Relaxed structures: P4/mmm BaNb4O6(001) on I4/mcm CuAl2(110)

6 cells of BaNb4O6(001) on 5 of CuAl2(110), with [010] along [1-13]; the film is strained by +0.0% and −3.3% in the plane and +1.3% along its normal. The learned potential PET-MAD placed the film on the substrate, for up to three pairs of terminations. DFT then relaxed up to 6 Å on each side of the interface, with the rest of the substrate held and the rest of the film rigid, and the same atoms of each slab alone.

The interface (60 Al, 12 Ba, 30 Cu, 48 Nb and 72 O atoms), relaxed in r2SCAN+rVV10:
222
Lattice="7.1868 4.2355 0 -9.5824 8.4711 0 0 0 40.96" pbc="T T F"
Al -0.008 0.748 6.648
Al -0.005 3.498 6.646
Al 4.786 3.497 6.646
Al -2.404 4.984 6.648
Al 2.387 4.984 6.648
Al -7.192 7.733 6.646
Al -2.401 7.733 6.646
Al 2.391 7.733 6.646
Al -4.8 9.219 6.648
Al -0.008 9.219 6.648
Al -2.4 2.121 7.897
Al 2.391 2.121 7.897
Al -4.796 6.357 7.897
Al -0.004 6.357 7.897
Al -2.4 10.592 7.897
Cu -3.598 4.24 8.785
Cu -1.201 4.241 8.782
Cu 1.194 4.24 8.785
Cu 3.59 4.241 8.782
Cu 5.985 4.24 8.785
Cu -8.388 8.476 8.782
Cu -5.993 8.476 8.785
Cu -3.597 8.476 8.782
Cu -1.202 8.476 8.785
Cu 1.195 8.476 8.782
Al -0.005 2.123 9.485
Al -7.192 6.359 9.485
Al -2.401 6.359 9.485
Al 2.39 6.359 9.485
Al -4.797 10.594 9.485
Al -2.398 3.469 10.879
Al 2.394 3.469 10.879
Al -4.794 5.017 10.881
Al -0.003 5.017 10.881
Al 4.788 5.017 10.881
Al -4.793 7.704 10.879
Al -0.002 7.704 10.879
Al -7.19 9.252 10.881
Al -2.399 9.252 10.881
Al -2.398 11.94 10.879
Al 0 2.118 12.205
Al -7.187 6.353 12.205
Al -2.396 6.353 12.205
Al 2.396 6.353 12.205
Al -4.791 10.589 12.205
Cu -3.594 4.237 13.002
Cu -1.207 4.244 13.007
Cu 1.187 4.249 13.006
Cu 3.583 4.234 13.006
Cu 5.983 4.222 13.001
Cu -8.385 8.472 13.005
Cu -5.985 8.488 13.002
Cu -3.584 8.474 13.006
Cu -1.189 8.461 13.006
Cu 1.206 8.464 13.007
Al 2.376 2.135 13.814
Al 4.785 6.346 13.771
Al -4.786 6.363 13.771
Al -0.001 6.355 13.801
Al -2.377 10.574 13.814
Al -0.021 0.798 15.09
Al 0.014 3.51 15.141
Al 4.766 3.485 15.128
Al -2.391 5.021 15.135
Al -7.166 7.675 15.09
Al 2.39 7.688 15.135
Al -4.766 9.223 15.128
Al -0.015 9.198 15.141
Al 2.393 4.973 15.172
Al -2.394 7.736 15.172
Al -2.403 2.13 16.556
Al 2.336 2.176 16.601
Al -4.784 6.343 16.557
Al -0.001 6.354 16.58
Al -2.338 10.532 16.6
Cu -8.385 8.472 17.111
Cu -3.594 4.236 17.188
Cu -1.177 4.202 17.21
Cu 5.989 4.27 17.198
Cu -5.99 8.438 17.199
Cu 1.176 8.506 17.21
Cu 3.587 4.298 17.344
Cu -3.588 8.411 17.345
Cu 1.194 4.293 17.387
Cu -1.195 8.416 17.387
Al -4.792 10.59 17.616
Al -0.009 2.076 17.995
Al -2.43 6.222 18.047
Al -7.179 6.396 17.995
Al 2.429 6.486 18.045
Nb 0.001 6.352 19.454
O 0.166 1.829 19.848
O -1.904 5.496 19.847
O -7.352 6.641 19.848
O 1.905 7.208 19.847
O -2.579 2.453 19.936
Nb 2.043 2.895 19.932
Nb -3.592 4.234 19.89
Nb 5.528 4.861 19.898
O -4.606 6.015 19.936
Nb -5.526 7.843 19.899
Nb -2.041 9.808 19.933
O 3.77 3.905 20.026
O 0.918 4.617 20.022
O -0.917 8.086 20.023
O -3.768 8.798 20.026
O -6.567 9.585 19.955
O -3.014 11.59 19.955
Nb 0.203 1.773 21.958
Nb -2.6 2.495 22
O -0.802 3.538 21.99
Nb 0.983 4.612 22.033
Nb -1.828 5.282 21.998
O 2.794 5.651 22.044
Nb -4.585 5.973 22
Nb -7.389 6.694 21.958
O -2.792 7.052 22.045
Nb 1.829 7.421 21.998
Nb -0.982 8.092 22.033
O -8.384 8.469 21.977
O 0.804 9.166 21.99
Nb -6.589 9.535 22.014
Nb -2.992 11.64 22.014
Nb 3.777 3.881 22.096
Nb -3.776 8.822 22.096
O -4.79 10.587 22.065
O 0.195 1.772 24.1
O -2.584 2.481 24.143
Nb 1.982 2.82 24.065
Nb -3.593 4.234 24.053
Nb 5.599 4.946 24.061
O -1.801 5.304 24.128
O -4.601 5.986 24.143
Nb 0.001 6.352 24.076
O -7.38 6.696 24.1
O 1.802 7.399 24.128
Nb -5.597 7.757 24.061
Nb -1.98 9.883 24.065
O 3.787 3.888 24.195
O 0.979 4.587 24.176
O -0.977 8.116 24.176
O -3.786 8.816 24.195
O -6.605 9.518 24.151
O -2.977 11.657 24.151
O 1.996 2.822 26.169
Ba -0.797 3.528 26.17
O -3.593 4.234 26.169
O 5.59 4.939 26.169
Ba 2.797 5.646 26.17
O 0 6.351 26.169
Ba -2.793 7.058 26.17
O -5.59 7.763 26.169
Ba -8.383 8.469 26.17
Ba 0.8 9.175 26.17
O -1.996 9.881 26.169
Ba -4.79 10.587 26.17
O 0.2 1.762 28.2
O -2.595 2.469 28.192
O 3.794 3.88 28.2
O 0.999 4.587 28.192
O -1.796 5.292 28.2
O -4.591 5.999 28.192
O -7.386 6.704 28.2
O 1.797 7.41 28.2
O -0.998 8.116 28.192
O -3.793 8.822 28.2
O -6.587 9.528 28.192
O -2.994 11.646 28.192
Nb 1.997 2.822 28.274
Nb -3.593 4.233 28.274
Nb 5.59 4.939 28.274
Nb 0 6.351 28.274
Nb -5.589 7.763 28.274
Nb -1.996 9.881 28.274
Nb 0.204 1.768 30.314
Nb -2.593 2.464 30.314
O -0.802 3.527 30.344
Nb 3.798 3.885 30.314
Nb 1 4.582 30.314
Nb -1.792 5.297 30.314
O 2.791 5.644 30.344
Nb -4.59 5.994 30.314
Nb -7.382 6.709 30.314
O -2.799 7.056 30.344
Nb 1.801 7.415 30.314
Nb -0.996 8.111 30.314
O -8.388 8.468 30.344
Nb -3.788 8.827 30.314
O 0.795 9.174 30.344
Nb -6.586 9.523 30.314
O -4.795 10.586 30.344
Nb -2.993 11.641 30.314
Nb 1.996 2.823 32.378
Nb -3.594 4.235 32.378
Nb 5.589 4.941 32.378
Nb 0 6.353 32.378
Nb -5.59 7.765 32.378
Nb -1.997 9.882 32.378
O 0.198 1.763 32.456
O -2.595 2.47 32.462
O 3.791 3.881 32.456
O 0.998 4.587 32.462
O -1.799 5.293 32.456
O -4.592 5.999 32.462
O -7.388 6.705 32.456
O 1.795 7.411 32.456
O -0.998 8.117 32.462
O -3.795 8.822 32.456
O -6.588 9.529 32.462
O -2.995 11.647 32.462
O 1.985 2.82 34.444
Ba -0.796 3.531 34.358
O -3.605 4.232 34.444
O 5.578 4.938 34.444
Ba 2.798 5.649 34.358
O -0.011 6.35 34.444
Ba -2.792 7.061 34.358
O -5.601 7.762 34.444
Ba -8.382 8.473 34.358
Ba 0.801 9.178 34.358
O -2.008 9.879 34.444
Ba -4.789 10.59 34.358

The strained slab of P4/mmm BaNb4O6(001) alone (12 Ba, 48 Nb and 72 O atoms), relaxed in r2SCAN+rVV10:
132
Lattice="7.1868 4.2355 0 -9.5824 8.4711 0 0 0 28" pbc="T T F"
O 0.198 1.752 6.77
O -2.596 2.457 6.752
O 3.792 3.868 6.771
O 0.997 4.574 6.752
O -1.798 5.28 6.77
O -4.593 5.986 6.752
O -7.388 6.692 6.771
O 1.795 7.399 6.77
O -0.999 8.104 6.752
O -3.795 8.811 6.77
O -6.589 9.516 6.752
O -2.996 11.633 6.752
Nb 1.997 2.81 6.855
Nb -3.593 4.222 6.855
Nb 5.59 4.927 6.855
Nb 0.001 6.339 6.855
Nb -5.589 7.751 6.855
Nb -1.996 9.869 6.855
Nb 0.198 1.75 8.824
Nb -2.596 2.458 8.828
Nb 3.792 3.868 8.825
Nb 0.997 4.576 8.828
Nb -1.798 5.28 8.824
Nb -4.593 5.988 8.829
Nb -7.387 6.692 8.825
Nb 1.795 7.397 8.824
Nb -0.999 8.105 8.829
Nb -3.795 8.809 8.824
Nb -6.589 9.517 8.829
Nb -2.996 11.635 8.828
O -0.799 3.515 8.895
O 2.794 5.633 8.895
O -2.795 7.045 8.895
O -8.385 8.457 8.895
O 0.798 9.163 8.895
O -4.792 10.575 8.895
Nb 1.996 2.809 10.909
Nb -3.594 4.221 10.909
Nb 5.589 4.927 10.908
Nb 0 6.339 10.908
Nb -5.59 7.751 10.908
Nb -1.997 9.869 10.909
O 0.199 1.751 10.976
O -2.596 2.456 10.973
O 3.792 3.869 10.976
O 0.997 4.574 10.973
O -1.798 5.28 10.976
O -4.592 5.986 10.973
O -7.387 6.692 10.976
O 1.796 7.398 10.976
O -0.999 8.104 10.973
O -3.794 8.81 10.976
O -6.589 9.516 10.973
O -2.995 11.633 10.973
O 1.995 2.809 12.994
Ba -0.798 3.515 12.994
O -3.595 4.221 12.994
O 5.588 4.927 12.994
Ba 2.795 5.633 12.994
O -0.001 6.339 12.994
Ba -2.795 7.045 12.994
O -5.591 7.75 12.994
Ba -8.384 8.457 12.994
Ba 0.799 9.163 12.994
O -1.998 9.868 12.994
Ba -4.791 10.575 12.994
O 0.199 1.75 15.024
O -2.596 2.456 15.016
O 3.792 3.868 15.024
O 0.997 4.574 15.016
O -1.798 5.279 15.024
O -4.593 5.986 15.016
O -7.387 6.691 15.024
O 1.796 7.397 15.024
O -0.999 8.104 15.016
O -3.794 8.809 15.024
O -6.589 9.516 15.016
O -2.996 11.633 15.016
Nb 1.995 2.809 15.098
Nb -3.595 4.221 15.098
Nb 5.589 4.927 15.098
Nb -0.001 6.339 15.098
Nb -5.591 7.75 15.098
Nb -1.997 9.868 15.098
Nb 0.203 1.755 17.138
Nb -2.595 2.451 17.139
Nb 3.796 3.873 17.138
Nb 0.999 4.569 17.139
Nb -1.794 5.285 17.138
Nb -4.591 5.981 17.139
Nb -7.383 6.696 17.138
Nb 1.8 7.402 17.138
Nb -0.998 8.099 17.139
Nb -3.79 8.814 17.138
Nb -6.587 9.511 17.139
Nb -2.994 11.628 17.139
O -0.804 3.514 17.168
O 2.79 5.632 17.168
O -2.8 7.044 17.168
O -8.39 8.456 17.168
O 0.793 9.161 17.168
O -4.797 10.573 17.168
Nb 1.994 2.811 19.203
Nb -3.595 4.222 19.203
Nb 5.588 4.928 19.203
Nb -0.002 6.34 19.203
Nb -5.592 7.752 19.203
Nb -1.998 9.87 19.203
O 0.196 1.751 19.28
O -2.597 2.457 19.287
O 3.79 3.868 19.28
O 0.997 4.575 19.287
O -1.8 5.28 19.28
O -4.593 5.987 19.287
O -7.39 6.692 19.28
O 1.793 7.398 19.28
O -1 8.104 19.287
O -3.797 8.81 19.28
O -6.59 9.516 19.287
O -2.996 11.634 19.287
Ba -0.797 3.518 21.182
Ba 2.796 5.636 21.182
Ba -2.794 7.048 21.182
Ba -8.383 8.46 21.182
Ba 0.8 9.166 21.182
Ba -4.79 10.578 21.182
O 1.983 2.808 21.269
O -3.606 4.219 21.269
O 5.577 4.925 21.269
O -0.013 6.337 21.269
O -5.603 7.749 21.269
O -2.009 9.867 21.269

The interface (60 Al, 12 Ba, 30 Cu, 48 Nb and 72 O atoms), relaxed in r2SCAN+rVV10:
222
Lattice="7.1868 4.2355 0 -9.5824 8.4711 0 0 0 43.2" pbc="T T F"
Al -0.008 0.748 7.557
Al -0.005 3.498 7.555
Al 4.786 3.497 7.555
Al -2.404 4.984 7.557
Al 2.387 4.984 7.557
Al -7.192 7.733 7.555
Al -2.401 7.733 7.555
Al 2.391 7.733 7.555
Al -4.8 9.219 7.557
Al -0.008 9.219 7.557
Al -2.4 2.121 8.806
Al 2.391 2.121 8.806
Al -4.796 6.357 8.806
Al -0.004 6.357 8.806
Al -2.4 10.592 8.806
Cu -3.598 4.24 9.694
Cu -1.201 4.241 9.692
Cu 1.194 4.24 9.694
Cu 3.59 4.241 9.692
Cu 5.985 4.24 9.694
Cu -8.388 8.476 9.692
Cu -5.993 8.476 9.694
Cu -3.597 8.476 9.692
Cu -1.202 8.476 9.694
Cu 1.195 8.476 9.692
Al -0.005 2.123 10.395
Al -7.192 6.359 10.395
Al -2.401 6.359 10.395
Al 2.39 6.359 10.395
Al -4.797 10.594 10.395
Al -2.398 3.469 11.788
Al 2.394 3.469 11.788
Al -4.794 5.017 11.79
Al -0.003 5.017 11.79
Al 4.788 5.017 11.79
Al -4.793 7.704 11.788
Al -0.002 7.704 11.788
Al -7.19 9.252 11.79
Al -2.399 9.252 11.79
Al -2.398 11.94 11.788
Al 0 2.118 13.115
Al -7.187 6.353 13.115
Al -2.396 6.353 13.115
Al 2.396 6.353 13.115
Al -4.791 10.589 13.115
Cu -3.597 4.233 13.93
Cu -1.208 4.243 13.896
Cu 3.593 4.236 13.925
Cu 6 4.212 13.898
Cu 1.185 4.262 13.898
Cu -8.376 8.466 13.896
Cu -5.987 8.477 13.931
Cu -3.591 8.465 13.935
Cu -1.199 8.473 13.903
Cu 1.193 8.479 13.935
Al -2.367 2.115 14.689
Al 2.365 2.124 14.689
Al -4.792 6.354 14.744
Al -0.032 6.364 14.716
Al -2.365 10.582 14.716
Al 0.009 0.753 16.009
Al -0.013 3.486 16.01
Al 4.792 3.494 16.013
Al 2.393 4.978 16.013
Al -2.372 4.989 16.058
Al -7.214 7.722 16.059
Al -2.373 7.726 16.085
Al 2.366 7.802 16.055
Al -4.764 9.143 16.056
Al -0.024 9.22 16.086
Al -2.294 2.103 17.49
Al 2.291 2.137 17.49
Al -0.132 6.368 17.513
Al -2.269 10.579 17.511
Al -4.796 6.354 17.646
Cu 1.174 4.222 18.117
Cu 6.007 4.252 18.118
Cu -1.178 4.159 18.157
Cu 3.591 4.237 18.234
Cu -3.581 4.258 18.153
Cu -6.007 8.453 18.154
Cu -1.2 8.475 18.229
Cu -8.41 8.555 18.157
Cu -3.556 8.37 18.297
Cu 1.155 8.574 18.3
Al 2.364 6.389 18.375
Al -4.764 10.555 18.379
Al -0.004 2.121 19.199
Al -2.239 6.106 19.229
Al -7.353 6.607 19.23
O -0.005 2.122 21.02
O -2.062 5.871 21.039
O -7.533 6.844 21.038
Ba -2.873 2.765 21.17
Ba 0.821 5.005 21.231
Ba -6.72 9.951 21.17
Ba -3.227 11.949 21.233
O 3.586 4.242 21.334
Ba -4.798 6.354 21.274
O 1.609 7.696 21.343
O -4.015 9.263 21.343
Ba -1.207 8.477 21.364
O 1.784 3.184 23.219
O -1.011 3.894 23.178
O -3.793 4.594 23.226
O 5.39 5.298 23.219
O -0.208 6.707 23.245
O -5.802 8.123 23.225
O -8.584 8.823 23.178
O -2.201 10.246 23.246
Nb -0.006 2.123 23.268
Nb 3.587 4.241 23.292
Nb -2.011 5.663 23.304
O 2.595 5.999 23.269
Nb -7.584 7.054 23.304
O -3.016 7.423 23.253
Nb 1.605 7.76 23.298
Nb -4.014 9.193 23.297
O 0.607 9.529 23.253
O -5.005 10.954 23.269
Nb 1.775 3.171 25.346
Nb -1.001 3.882 25.32
Nb 5.398 5.31 25.346
Nb -8.594 8.836 25.32
O -2.799 2.83 25.352
Nb -3.788 4.6 25.357
O 0.791 4.944 25.351
Nb 2.589 6.006 25.385
O -4.798 6.359 25.356
Nb -0.217 6.703 25.358
Nb -2.994 7.407 25.365
Nb -5.808 8.117 25.357
O -1.204 8.476 25.355
Nb 0.585 9.546 25.365
O -6.796 9.887 25.352
Nb -2.193 10.249 25.358
Nb -4.997 10.948 25.385
O -3.2 12.009 25.351
Nb -0.006 2.123 27.397
Nb 3.587 4.241 27.397
Nb -2.003 5.653 27.397
Nb -7.592 7.065 27.397
Nb 1.591 7.771 27.397
Nb -3.999 9.183 27.397
O 1.791 3.182 27.471
O -1.008 3.887 27.479
O -3.799 4.594 27.471
O 5.385 5.3 27.471
O 2.586 6.005 27.479
O -0.205 6.712 27.471
O -3.004 7.417 27.479
O -5.795 8.124 27.471
O -8.594 8.828 27.479
O 0.589 9.534 27.479
O -2.201 10.242 27.471
O -5 10.946 27.479
O -0.007 2.123 29.501
Ba -2.8 2.83 29.501
O 3.587 4.241 29.501
Ba 0.793 4.947 29.501
O -2.003 5.653 29.501
Ba -4.796 6.359 29.501
O -7.593 7.065 29.501
O 1.59 7.771 29.501
Ba -1.203 8.477 29.501
O -4 9.183 29.501
Ba -6.793 9.889 29.501
Ba -3.199 12.007 29.501
O 1.791 3.18 31.513
O -1.007 3.887 31.511
O -3.799 4.592 31.513
O 5.384 5.298 31.513
O 2.587 6.005 31.511
O -0.205 6.709 31.513
O -3.003 7.416 31.511
O -5.795 8.121 31.513
O -8.593 8.828 31.511
O 0.59 9.534 31.511
O -2.202 10.239 31.513
O -4.999 10.946 31.511
Nb -0.006 2.123 31.571
Nb 3.588 4.241 31.571
Nb -2.002 5.653 31.571
Nb -7.592 7.065 31.571
Nb 1.591 7.771 31.571
Nb -3.998 9.182 31.571
O -2.803 2.826 33.554
O 0.791 4.944 33.554
O -4.799 6.356 33.554
O -1.206 8.474 33.554
O -6.795 9.886 33.554
O -3.202 12.003 33.554
Nb 1.788 3.181 33.685
Nb -1.002 3.881 33.673
Nb -3.801 4.593 33.685
Nb 5.382 5.298 33.685
Nb 2.592 5.999 33.673
Nb -0.208 6.71 33.685
Nb -2.998 7.41 33.673
Nb -5.798 8.122 33.685
Nb -8.588 8.822 33.673
Nb 0.596 9.528 33.673
Nb -2.204 10.24 33.685
Nb -4.994 10.94 33.673
Nb -0.004 2.129 35.631
Nb 3.59 4.247 35.631
Nb -2 5.659 35.631
Nb -7.59 7.07 35.631
Nb 1.594 7.776 35.631
Nb -3.996 9.188 35.631
O 1.787 3.183 35.74
O -3.803 4.595 35.74
O 5.381 5.301 35.74
O -0.209 6.713 35.74
O -5.799 8.124 35.74
O -2.206 10.242 35.74
O -1.008 3.888 35.763
O 2.586 6.005 35.763
O -3.004 7.417 35.763
O -8.594 8.829 35.763
O 0.589 9.535 35.763
O -5.001 10.947 35.763

The strained slab of P4/mmm BaNb4O6(001) alone (12 Ba, 48 Nb and 72 O atoms), relaxed in r2SCAN+rVV10:
132
Lattice="7.1868 4.2355 0 -9.5824 8.4711 0 0 0 28" pbc="T T F"
O -0.012 2.124 6.732
O 3.583 4.24 6.732
O -2.006 5.652 6.732
O -7.596 7.064 6.732
O 1.585 7.771 6.732
O -4.005 9.184 6.732
Ba -2.802 2.832 6.841
Ba 0.789 4.95 6.841
Ba -4.801 6.361 6.841
Ba -1.206 8.48 6.841
Ba -6.795 9.891 6.841
Ba -3.204 12.008 6.841
O 1.786 3.183 8.726
O -1.009 3.889 8.73
O -3.804 4.595 8.726
O 5.38 5.301 8.727
O 2.585 6.007 8.73
O -0.21 6.713 8.727
O -3.005 7.419 8.73
O -5.8 8.125 8.727
O -8.595 8.831 8.73
O 0.588 9.536 8.73
O -2.206 10.243 8.726
O -5.001 10.948 8.73
Nb -0.01 2.124 8.799
Nb 3.583 4.242 8.799
Nb -2.006 5.654 8.799
Nb -7.596 7.066 8.799
Nb 1.587 7.772 8.799
Nb -4.003 9.184 8.799
O -2.805 2.83 10.852
Nb 1.786 3.183 10.865
Nb -1.008 3.89 10.867
Nb -3.804 4.594 10.865
O 0.789 4.948 10.852
Nb 5.379 5.3 10.865
Nb 2.585 6.008 10.867
O -4.801 6.36 10.852
Nb -0.211 6.712 10.865
Nb -3.005 7.42 10.867
Nb -5.8 8.124 10.865
O -1.208 8.478 10.852
Nb -8.594 8.831 10.867
Nb 0.589 9.537 10.867
O -6.797 9.89 10.853
Nb -2.207 10.242 10.865
Nb -5.001 10.949 10.867
O -3.204 12.007 10.853
Nb -0.01 2.125 12.903
Nb 3.584 4.243 12.903
Nb -2.006 5.654 12.903
Nb -7.596 7.066 12.903
Nb 1.588 7.772 12.903
Nb -4.002 9.184 12.903
O 1.788 3.184 12.976
O -1.011 3.888 12.985
O -3.802 4.595 12.976
O 5.381 5.301 12.976
O 2.583 6.006 12.985
O -0.209 6.713 12.976
O -3.007 7.418 12.985
O -5.798 8.125 12.976
O -8.597 8.83 12.985
O 0.586 9.536 12.985
O -2.205 10.243 12.976
O -5.004 10.947 12.985
O -0.01 2.125 15.007
Ba -2.803 2.831 15.007
O 3.583 4.242 15.007
Ba 0.79 4.949 15.007
O -2.007 5.654 15.007
Ba -4.8 6.36 15.007
O -7.596 7.066 15.007
O 1.587 7.772 15.007
Ba -1.206 8.478 15.007
O -4.003 9.184 15.007
Ba -6.796 9.89 15.007
Ba -3.203 12.008 15.007
O 1.788 3.181 17.019
O -1.01 3.888 17.016
O -3.802 4.593 17.019
O 5.381 5.299 17.019
O 2.583 6.006 17.016
O -0.209 6.711 17.019
O -3.006 7.418 17.016
O -5.799 8.123 17.019
O -8.596 8.829 17.016
O 0.587 9.536 17.016
O -2.205 10.24 17.019
O -5.003 10.947 17.016
Nb -0.009 2.124 17.077
Nb 3.584 4.242 17.077
Nb -2.005 5.654 17.077
Nb -7.595 7.066 17.077
Nb 1.588 7.772 17.077
Nb -4.002 9.184 17.077
O -2.806 2.828 19.06
O 0.788 4.945 19.06
O -4.802 6.357 19.06
O -1.209 8.475 19.06
O -6.799 9.887 19.06
O -3.205 12.005 19.06
Nb 1.785 3.182 19.191
Nb -1.005 3.882 19.179
Nb -3.805 4.594 19.191
Nb 5.379 5.3 19.191
Nb 2.589 6 19.179
Nb -0.211 6.711 19.191
Nb -3.001 7.412 19.179
Nb -5.801 8.123 19.191
Nb -8.591 8.824 19.179
Nb 0.592 9.53 19.179
Nb -2.208 10.241 19.191
Nb -4.998 10.941 19.179
Nb -0.007 2.13 21.137
Nb 3.587 4.248 21.137
Nb -2.003 5.66 21.137
Nb -7.593 7.072 21.137
Nb 1.59 7.778 21.137
Nb -4 9.19 21.137
O 1.784 3.184 21.245
O -3.806 4.596 21.245
O 5.377 5.302 21.245
O -0.213 6.714 21.245
O -5.802 8.126 21.245
O -2.209 10.243 21.245
O -1.011 3.889 21.269
O 2.582 6.007 21.269
O -3.008 7.419 21.269
O -8.597 8.831 21.269
O 0.586 9.536 21.269
O -5.004 10.948 21.269

The interface (60 Al, 12 Ba, 30 Cu, 48 Nb and 72 O atoms), relaxed in r2SCAN+rVV10:
222
Lattice="7.1868 4.2355 0 -9.5824 8.4711 0 0 0 40.96" pbc="T T F"
Al -0.003 2.121 6.683
Al -7.19 6.357 6.683
Al -2.399 6.357 6.683
Al 2.392 6.357 6.683
Al -4.795 10.592 6.683
Cu -3.593 4.236 7.118
Cu -1.198 4.237 7.121
Cu 1.199 4.236 7.118
Cu 3.593 4.237 7.121
Cu 5.99 4.236 7.118
Cu -8.385 8.473 7.121
Cu -5.988 8.471 7.118
Cu -3.594 8.473 7.121
Cu -1.197 8.471 7.118
Cu 1.197 8.473 7.121
Al -2.396 2.119 7.831
Al 2.395 2.119 7.831
Al -4.792 6.355 7.831
Al 0 6.355 7.831
Al -2.396 10.59 7.831
Al -0.001 0.754 9.223
Al -0.002 3.489 9.222
Al 4.79 3.489 9.222
Al -2.397 4.99 9.223
Al 2.395 4.99 9.223
Al -7.188 7.725 9.222
Al -2.397 7.725 9.222
Al 2.394 7.725 9.222
Al -4.792 9.226 9.223
Al -0.001 9.226 9.223
Al -2.395 2.118 10.557
Al 2.396 2.118 10.557
Al -4.791 6.354 10.557
Al 0 6.354 10.557
Al -2.395 10.589 10.557
Cu -3.593 4.236 11.309
Cu -1.198 4.236 11.309
Cu 1.198 4.236 11.309
Cu 3.593 4.236 11.309
Cu 5.989 4.236 11.309
Cu -8.385 8.471 11.309
Cu -5.989 8.471 11.309
Cu -3.593 8.471 11.309
Cu -1.198 8.471 11.309
Cu 1.198 8.471 11.309
Al 0 2.118 12.079
Al -7.187 6.353 12.079
Al -2.396 6.353 12.079
Al 2.396 6.353 12.079
Al -4.791 10.589 12.079
Al -4.776 5.026 13.404
Al -0.029 7.638 13.388
Al -4.799 7.718 13.437
Al -7.194 9.256 13.424
Al -2.401 9.257 13.432
Al -2.389 3.452 13.458
Al 2.388 3.461 13.455
Al 0.007 4.95 13.457
Al 4.788 4.973 13.494
Al -2.401 11.97 13.505
Al -0.061 2.155 14.85
Al 2.397 6.279 14.786
Al -2.389 6.366 14.794
Al -4.738 10.617 14.846
Al -0.06 10.603 14.804
Cu 1.194 8.403 15.393
Cu -3.584 4.25 15.541
Cu -1.22 8.464 15.527
Cu -5.983 8.552 15.494
Cu 1.181 4.224 15.64
Cu 3.574 4.162 15.582
Cu -3.599 8.489 15.594
Cu 5.99 4.24 15.736
Cu -1.22 4.277 15.656
Cu -8.409 8.583 15.651
Al -4.794 6.36 16.332
Al 4.667 6.308 16.594
Al -0.098 6.433 16.57
Al -2.378 10.5 16.697
Al 2.398 2.111 16.754
Al 2.336 7.439 17.408
Al -7.127 7.505 17.369
Al 0.234 9.15 17.564
Al -0.317 1.353 17.849
Al 4.93 3.193 17.771
Al -2.304 7.885 17.798
Al -0.166 4.106 17.881
Al 2.559 4.684 17.881
Al -2.822 5.173 17.884
Al -4.938 8.996 17.891
Nb 1.176 2.747 19.749
Nb -0.965 6.319 19.749
O -0.642 1.603 19.82
O 2.774 4.041 19.84
O -0.076 4.456 19.818
Nb 4.638 5.064 19.799
O -2.829 5.211 19.801
O -2.044 8.079 19.793
O -4.807 8.802 19.801
Nb -2.948 9.951 19.769
O -4.079 11.633 19.808
Nb -4.713 4.18 19.923
O -5.603 5.965 19.948
O -7.521 9.471 19.945
O 3.63 6.752 19.955
O 0.764 7.319 19.973
Nb -6.616 7.69 19.972
O -1.216 10.942 19.956
O -1.774 3.499 21.925
Nb 0.024 4.543 21.91
Nb -2.768 5.269 21.922
O -3.787 7.027 21.923
Nb -1.995 8.082 21.92
Nb -4.769 8.809 21.921
O -5.773 10.576 21.923
Nb -3.992 11.642 21.927
Nb -0.773 1.736 21.96
Nb 2.823 3.88 21.971
O 1.806 5.62 21.968
Nb -5.588 5.96 22.019
Nb 3.612 6.685 22.014
Nb 0.799 7.373 22.042
O -9.369 8.447 21.98
O -0.208 9.138 21.978
Nb -7.565 9.513 22.015
Nb -1.201 10.91 22.034
Nb 1.01 2.806 24.005
Nb -4.575 4.209 24.016
Nb 4.611 4.915 24.003
Nb -1.001 6.317 23.999
Nb -6.573 7.742 24.009
Nb -2.993 9.848 24
O -0.777 1.735 24.077
O 2.804 3.868 24.086
O 0 4.553 24.055
O -2.776 5.264 24.054
O -5.56 5.983 24.131
O 3.626 6.686 24.131
O 0.801 7.375 24.143
O -2.004 8.079 24.059
O -4.777 8.804 24.051
O -7.561 9.52 24.129
O -1.197 10.914 24.136
O -3.99 11.618 24.061
O 1.007 2.795 26.119
Ba -1.786 3.501 26.12
O -4.582 4.206 26.119
O 4.601 4.912 26.119
Ba 1.807 5.619 26.12
O -0.989 6.324 26.119
Ba -3.782 7.03 26.12
O -6.579 7.736 26.119
Ba -9.372 8.442 26.12
Ba -0.189 9.148 26.12
O -2.985 9.854 26.119
Ba -5.779 10.56 26.12
O -0.789 1.735 28.15
O 2.805 3.853 28.15
O 0.01 4.56 28.142
O -2.785 5.265 28.15
O -5.58 5.971 28.142
O 3.603 6.678 28.142
O 0.808 7.383 28.15
O -1.987 8.089 28.142
O -4.782 8.795 28.15
O -7.577 9.501 28.142
O -1.188 10.912 28.15
O -3.983 11.619 28.142
Nb 1.008 2.795 28.224
Nb -4.582 4.206 28.224
Nb 4.601 4.912 28.224
Nb -0.989 6.324 28.224
Nb -6.579 7.736 28.224
Nb -2.985 9.854 28.224
Nb -0.785 1.74 30.263
O -1.792 3.5 30.294
Nb 2.809 3.858 30.263
Nb 0.011 4.555 30.265
Nb -2.781 5.27 30.263
O 1.802 5.617 30.294
Nb -5.579 5.967 30.265
Nb 3.605 6.673 30.265
O -3.788 7.029 30.294
Nb 0.812 7.388 30.263
Nb -1.985 8.084 30.265
O -9.378 8.441 30.294
Nb -4.778 8.8 30.263
O -0.194 9.147 30.294
Nb -7.575 9.496 30.265
O -5.784 10.559 30.294
Nb -1.184 10.917 30.263
Nb -3.982 11.614 30.265
Nb 1.007 2.796 32.328
Nb -4.583 4.208 32.328
Nb 4.6 4.914 32.328
Nb -0.99 6.326 32.328
Nb -6.579 7.737 32.328
Nb -2.986 9.855 32.328
O -0.792 1.736 32.406
O 2.802 3.854 32.406
O 0.009 4.56 32.412
O -2.788 5.266 32.406
O -5.581 5.972 32.412
O 3.602 6.678 32.412
O 0.805 7.383 32.406
O -1.987 8.09 32.412
O -4.784 8.795 32.406
O -7.577 9.502 32.412
O -1.191 10.913 32.406
O -3.984 11.62 32.412
Ba -1.785 3.504 34.308
Ba 1.808 5.622 34.308
Ba -3.781 7.034 34.308
Ba -9.371 8.445 34.308
Ba -0.188 9.151 34.308
Ba -5.778 10.563 34.308
O 0.996 2.793 34.394
O -4.594 4.205 34.394
O 4.589 4.911 34.394
O -1.001 6.323 34.394
O -6.59 7.735 34.394
O -2.997 9.852 34.394
